Relaxed structures: Y2VAsO8

In Y2VAsO8, every As atom was replaced by P, Sb or Bi. Each began in the structure of Y2VAsO8, and the atoms and the lattice relaxed within its symmetry.

Y2VPO8 (I-4m2), relaxed in r2SCAN:
{"group": "I-4m2", "cell": {"a": 7.03, "c": 6.154}, "sites": [["O", "8i", 0, 0.1846, 0.6786], ["O", "8i", 0, 0.3275, 0.0938], ["P", "2c", 0, 0.5, 0.25], ["V", "2b", 0, 0, 0.5], ["Y", "2a", 0, 0, 0], ["Y", "2d", 0, 0.5, 0.75]]}

Y2VSbO8 (I-4m2), relaxed in PBEsol:
{"group": "I-4m2", "cell": {"a": 7.167, "c": 6.476}, "sites": [["O", "8i", 0, 0.1833, 0.6695], ["O", "8i", 0, 0.3095, 0.052], ["Sb", "2c", 0, 0.5, 0.25], ["V", "2b", 0, 0, 0.5], ["Y", "2a", 0, 0, 0], ["Y", "2d", 0, 0.5, 0.75]]}

Y2VBiO8 (I-4m2), relaxed in PBEsol:
{"group": "I-4m2", "cell": {"a": 7.228, "c": 6.588}, "sites": [["Bi", "2c", 0, 0.5, 0.25], ["O", "8i", 0, 0.1819, 0.6673], ["O", "8i", 0, 0.3065, 0.0367], ["V", "2b", 0, 0, 0.5], ["Y", "2a", 0, 0, 0], ["Y", "2d", 0, 0.5, 0.75]]}

Y2VSbO8 (I-4m2), held on the lattice of Y2VAsO8, relaxed in r2SCAN:
{"group": "I-4m2", "cell": {"a": 7.098, "c": 6.292}, "sites": [["O", "8i", 0, 0.185, 0.6703], ["O", "8i", 0, 0.3076, 0.0534], ["Sb", "2c", 0, 0.5, 0.25], ["V", "2b", 0, 0, 0.5], ["Y", "2a", 0, 0, 0], ["Y", "2d", 0, 0.5, 0.75]]}

Y2VSbO8 (I-4m2), held on the lattice of Y2VAsO8, relaxed in PBEsol:
{"group": "I-4m2", "cell": {"a": 7.082, "c": 6.259}, "sites": [["O", "8i", 0, 0.1854, 0.6714], ["O", "8i", 0, 0.307, 0.0507], ["Sb", "2c", 0, 0.5, 0.25], ["V", "2b", 0, 0, 0.5], ["Y", "2a", 0, 0, 0], ["Y", "2d", 0, 0.5, 0.75]]}
